Relaxed structures from a DFT study of the aqueous equilibrium [WO(OH)2(H2O)3]²⁺ ⇌ [WO2(OH)(H2O)3]⁺ + H⁺

They can include metastable forms and fragments. Learned potentials proposed many of the starting structures.

A dissolved species (8 H, 6 O and 1 W atoms, charge +2, singlet), relaxed in B3LYP-D4 in a continuum of water:
15
pbc="F F F"
W 0.199 -0.527 -0.683
O -0.152 -2.086 -1.246
O -0.183 0.445 -2.206
O -1.8 -0.37 0.018
O 0.246 1.481 0.306
O 2.048 -0.563 -0.709
O 0.455 -1.081 1.375
H -0.261 2.227 -0.062
H 0.242 1.576 1.275
H -2.317 -1.174 0.215
H -2.088 0.342 0.619
H 1.292 -0.861 1.825
H -0.018 1.397 -2.339
H 2.603 0.183 -0.41
H -0.269 -0.988 2.021

A dissolved species (8 H, 6 O and 1 W atoms, charge +2, singlet), relaxed in B3LYP-D4 in a continuum of water:
15
pbc="F F F"
W -0.45 0.266 0.714
O -2.209 0.379 0.153
O -0.416 1.515 1.857
O -0.025 -1.271 -0.858
O -0.501 -1.19 1.849
O 1.675 0.288 0.698
O -0.063 1.495 -0.997
H 2.154 1.085 0.992
H 0.34 -2.144 -0.626
H -2.58 -0.185 -0.553
H -0.693 1.489 -1.742
H -0.605 -2.127 1.598
H 2.203 -0.16 0.011
H 0.837 1.59 -1.363
H 0.333 -1.03 -1.731

A dissolved species (8 H, 6 O and 1 W atoms, charge +2, singlet), relaxed in B3LYP-D4 in a continuum of water:
15
pbc="F F F"
W -0.163 -0.273 -0.826
O -1.344 -1.128 -1.687
O 1.343 -1.205 -1.349
O 1.216 0.632 0.693
O -1.518 0.905 0.342
O -0.04 1.26 -1.853
O -0.487 -1.575 0.821
H 2.27 -0.972 -1.151
H 0.876 1.119 1.464
H 2.019 0.162 0.981
H -1.792 0.633 1.238
H -1.434 1.877 0.333
H 0.536 2.014 -1.619
H -1.329 -2.062 0.895
H -0.153 -1.386 1.718

A dissolved species with 12 outer waters (32 H, 18 O and 1 W atoms, charge +2, singlet), relaxed in B3LYP-D4 in a continuum of water:
51
pbc="F F F"
W -2.34 0.327 0.374
O -3.083 -0.297 -1.205
O -3.611 1.382 0.851
O -0.531 -0.826 -0.263
O -2.561 -1.047 1.539
O -0.975 1.134 1.757
O -1.333 1.736 -0.813
H -0.528 2.003 1.537
H -0.165 -1.649 0.158
H -2.594 -0.735 -1.978
H -1.31 1.688 -1.839
H -1.941 -1.698 2.137
H -0.302 0.536 2.244
H -0.695 2.397 -0.439
H 0.073 -0.561 -0.998
O 1.287 -0.126 -2.168
H 1.637 -0.849 -2.712
H 0.985 0.549 -2.796
O 2.741 2.968 1.347
H 2.811 2.123 0.837
H 3.48 3.528 1.066
O 2.298 1.841 3.85
H 3.134 1.616 4.286
H 2.555 2.301 3.018
O 3.071 -1.998 1.219
H 3.435 -1.927 2.115
H 2.942 -1.069 0.91
O 0.589 -2.974 0.896
H 0.614 -3.816 0.418
H 1.535 -2.702 1.051
O -1.42 1.521 -3.352
H -1.473 0.546 -3.497
H -0.662 1.835 -3.868
O 2.374 0.51 0.287
H 2.161 0.368 -0.663
H 1.5 0.498 0.712
O -1.843 -1.19 -3.3
H -2.432 -1.625 -3.972
H -1.101 -1.794 -3.143
O 0.736 -0.229 3.107
H 1.359 0.481 3.424
H 1.282 -0.844 2.591
O -3.545 -2.239 -5.11
H -3.175 -2.304 -6.006
H -3.849 -3.138 -4.906
O 0.126 3.312 0.768
H 1.104 3.328 0.938
H -0.218 4.187 1.004
O -1.1 -2.472 2.911
H -0.438 -2.788 2.238
H -0.603 -1.818 3.437

A dissolved species with 12 outer waters (32 H, 18 O and 1 W atoms, charge +2, singlet), relaxed in B3LYP-D4 in a continuum of water:
51
pbc="F F F"
W -1.499 -0.381 1.897
O -3.299 -0.603 1.632
O -1.495 0.764 3.18
O -1.216 -1.667 0.055
O -1.089 -1.951 2.804
O 0.532 -0.129 1.588
O -1.593 1.006 0.336
H 1.022 0.771 1.647
H -0.869 -2.562 0.251
H -3.826 -0.981 0.818
H -2.212 0.821 -0.449
H -0.598 -2.721 2.38
H 1.102 -0.792 1.07
H -0.751 1.413 -0.052
H -0.611 -1.28 -0.651
O 1.98 -1.817 0.274
H 1.699 -1.607 -0.638
H 2.933 -1.568 0.349
O 0.577 1.973 -0.733
H 0.47 2.79 -1.244
H 1.136 2.195 0.051
O -3.099 0.527 -1.732
H -2.537 0.238 -2.501
H -3.608 1.292 -2.042
O 0.225 -3.664 1.313
H 1.043 -3.21 1.004
H 0.435 -4.602 1.432
O 0.244 2.996 3.752
H -0.23 3.83 3.609
H -0.435 2.299 3.647
O 0.41 -0.652 -1.771
H -0.179 -0.579 -2.56
H 0.565 0.273 -1.487
O -0.844 1.673 -5.502
H -1.28 2.515 -5.294
H 0.104 1.884 -5.504
O -1.477 -0.293 -3.73
H -1.251 0.413 -4.389
H -1.79 -1.051 -4.248
O 4.28 1.281 2.266
H 4.441 0.497 1.692
H 4.999 1.898 2.061
O 1.774 2.096 1.687
H 2.712 1.885 1.936
H 1.337 2.548 2.452
O -4.553 -1.354 -0.419
H -4.091 -0.747 -1.051
H -4.32 -2.253 -0.702
O 4.574 -0.986 0.644
H 5.135 -1.663 1.056
H 5.025 -0.764 -0.187

A dissolved species with 12 outer waters (32 H, 18 O and 1 W atoms, charge +2, singlet), relaxed in B3LYP-D4 in a continuum of water:
51
pbc="F F F"
W -0.792 -2.109 1.449
O -2.611 -2.033 1.287
O -0.626 -2.886 2.971
O -0.653 -0.92 -0.444
O -0.371 -3.496 0.312
O 1.266 -1.595 1.487
O -0.893 -0.167 2.204
H 1.761 -1.193 2.306
H 0.112 -1.08 -1.047
H -3.216 -1.616 0.54
H -1.805 0.286 2.34
H -0.259 -3.526 -0.711
H 1.669 -1.205 0.694
H -0.201 0.538 2.025
H -0.826 0.056 -0.485
O -3.164 0.956 2.524
H -3.424 1.292 1.629
H -3.098 1.741 3.09
O -4.119 -1.031 -0.451
H -3.848 -1.283 -1.348
H -4.006 -0.046 -0.402
O 0.013 -3.588 -2.213
H -0.807 -3.544 -2.73
H 0.484 -2.739 -2.39
O 0.855 1.737 1.748
H 1.569 1.741 2.407
H 0.448 2.617 1.809
O 1.842 2.776 -2.677
H 1.143 3.409 -2.45
H 2.02 2.277 -1.843
O 1.096 0.599 -4.165
H 0.171 0.669 -4.446
H 1.293 1.448 -3.695
O -1.062 1.709 -0.884
H -0.449 2.286 -0.401
H -0.845 1.843 -1.822
O 4.2 0.69 1.502
H 4.966 0.164 1.224
H 3.629 0.764 0.702
O 1.41 -1.178 -2.186
H 1.312 -0.568 -2.972
H 2.31 -1.537 -2.218
O 2.325 1.091 -0.533
H 1.975 0.31 -1.007
H 1.672 1.295 0.172
O 2.676 -0.605 3.326
H 3.282 -0.074 2.742
H 2.237 0.03 3.913
O -3.658 1.601 -0.067
H -2.759 1.784 -0.431
H -4.238 2.31 -0.384

A dissolved species with 12 outer waters (32 H, 18 O and 1 W atoms, charge +2, singlet), relaxed in B3LYP-D4 in a continuum of water:
51
pbc="F F F"
W -2.202 -0.013 1.368
O -3.601 -0.732 0.392
O -3.082 1.049 2.39
O -0.851 -1.111 -0.088
O -1.765 -1.364 2.502
O -0.324 0.814 1.857
O -2.002 1.382 -0.208
H -0.064 1.662 1.373
H -0.636 -2.093 -0.031
H -3.537 -1.308 -0.44
H -2.159 1.04 -1.157
H -0.95 -2.067 2.558
H 0.466 0.173 1.763
H -1.214 2.004 -0.198
H -0.879 -0.881 -1.029
O 3.582 5.132 -0.315
H 4.549 5.222 -0.302
H 3.292 5.731 -1.022
O -3.46 -2.058 -1.839
H -2.984 -2.926 -1.832
H -4.336 -2.239 -2.214
O 0.123 2.829 0.289
H 0.034 3.768 0.593
H 1.026 2.738 -0.111
O -2.143 -4.472 -1.77
H -1.82 -4.748 -2.643
H -2.721 -5.197 -1.478
O 3.72 0.921 1.344
H 4.574 0.566 1.055
H 3.425 1.522 0.616
O -0.151 5.388 1.16
H -0.328 6.02 0.444
H 0.653 5.724 1.587
O 2.68 2.582 -0.598
H 3.052 3.501 -0.562
H 2.808 2.281 -1.511
O 0.151 -2.914 2.582
H 0.046 -3.383 1.718
H 0.886 -2.283 2.417
O -0.177 -3.639 -0.015
H -0.812 -4.075 -0.627
H 0.707 -3.625 -0.457
O -2.463 0.434 -2.564
H -2.756 -0.499 -2.442
H -1.685 0.393 -3.142
O 1.679 -0.802 1.545
H 1.53 -1.12 0.639
H 2.496 -0.232 1.493
O 2.346 -3.377 -1.037
H 2.889 -3.01 -0.32
H 2.386 -2.707 -1.738

A dissolved species with 12 outer waters (32 H, 18 O and 1 W atoms, charge +2, singlet), relaxed in B3LYP-D4 in a continuum of water:
51
pbc="F F F"
W -0.572 1.109 1.636
O -2.37 0.956 1.174
O -0.667 2.588 2.499
O -0.253 -0.684 0.318
O -0.415 -0.12 2.984
O 1.492 1.131 1.531
O -0.259 1.981 -0.255
H 2.03 1.963 1.26
H -0.433 -1.612 0.626
H -2.725 0.325 0.487
H -1.064 1.979 -0.881
H 0.189 -0.983 3.023
H 2.006 0.282 1.311
H 0.536 1.657 -0.788
H -0.346 -0.671 -0.664
O 4.155 2.234 -1.324
H 4.675 2.756 -1.955
H 3.379 1.896 -1.817
O -3.311 -0.581 -0.775
H -2.751 -1.151 -1.324
H -4.244 -0.672 -1.108
O 2.889 3.176 0.908
H 3.383 2.958 0.078
H 2.33 3.936 0.685
O -0.783 -3.157 1.21
H -0.688 -3.886 0.578
H -1.76 -3.024 1.34
O 1.043 -2.157 2.989
H 1.805 -1.872 2.443
H 0.492 -2.714 2.39
O -0.367 -0.717 -2.418
H -1.123 -0.269 -2.832
H -0.307 -1.581 -2.856
O -5.872 -0.762 -1.572
H -6.064 -0.295 -2.401
H -6.172 -1.672 -1.729
O -2.344 1.919 -1.785
H -2.135 1.886 -2.732
H -2.76 1.054 -1.575
O 5.136 0.176 0.287
H 4.872 0.885 -0.344
H 5.781 -0.366 -0.191
O 2.855 -1.017 1.057
H 3.745 -0.663 0.777
H 2.524 -1.52 0.296
O 1.701 0.954 -1.683
H 1.107 0.351 -2.184
H 2.116 0.374 -1.024
O -3.402 -2.512 1.4
H -3.442 -1.821 0.707
H -3.61 -2.048 2.226

A dissolved species with 12 outer waters (32 H, 18 O and 1 W atoms, charge +2, singlet), relaxed in B3LYP-D4 in a continuum of water:
51
pbc="F F F"
W -1.545 0.276 0.651
O -2.861 -0.381 -0.461
O -2.212 1.812 1.038
O -0.395 -1.588 0.117
O -1.918 -0.67 2.205
O 0.286 0.8 1.458
O -0.575 0.834 -1.099
H 0.713 1.715 1.28
H -0.387 -2.279 0.821
H -2.83 -1.201 -1.067
H -0.782 0.313 -1.956
H -1.556 -1.589 2.404
H 1.033 0.131 1.689
H 0.412 1.094 -1.134
H 0.531 -1.499 -0.241
O -0.968 4.333 0.373
H -1.527 3.547 0.533
H -1.093 4.541 -0.565
O 2.792 4.185 2.965
H 3.737 4.267 2.761
H 2.763 3.647 3.772
O -2.722 -2.355 -2.103
H -2.325 -3.16 -1.735
H -3.588 -2.625 -2.514
O 2.241 -0.743 2
H 2.035 -1.488 2.608
H 2.393 -1.135 1.114
O 2.473 2.737 -3.571
H 1.663 2.97 -4.052
H 2.979 2.193 -4.197
O 2.12 -1.224 -0.714
H 2.543 -1.754 -1.407
H 2.186 -0.28 -0.994
O -5.097 -2.945 -3.225
H -5.704 -3.423 -2.637
H -5.039 -3.5 -4.02
O 1.376 3.053 0.92
H 1.884 3.471 1.659
H 0.605 3.639 0.714
O 1.92 1.459 -1.229
H 2.132 1.926 -2.076
H 1.968 2.126 -0.506
O -1.083 -0.474 -3.253
H -1.629 -1.245 -2.969
H -0.268 -0.851 -3.618
O 1.572 -2.783 3.791
H 2.161 -3.554 3.818
H 1.506 -2.481 4.712
O -0.748 -3 2.403
H 0.057 -3.016 2.98
H -1.231 -3.826 2.56
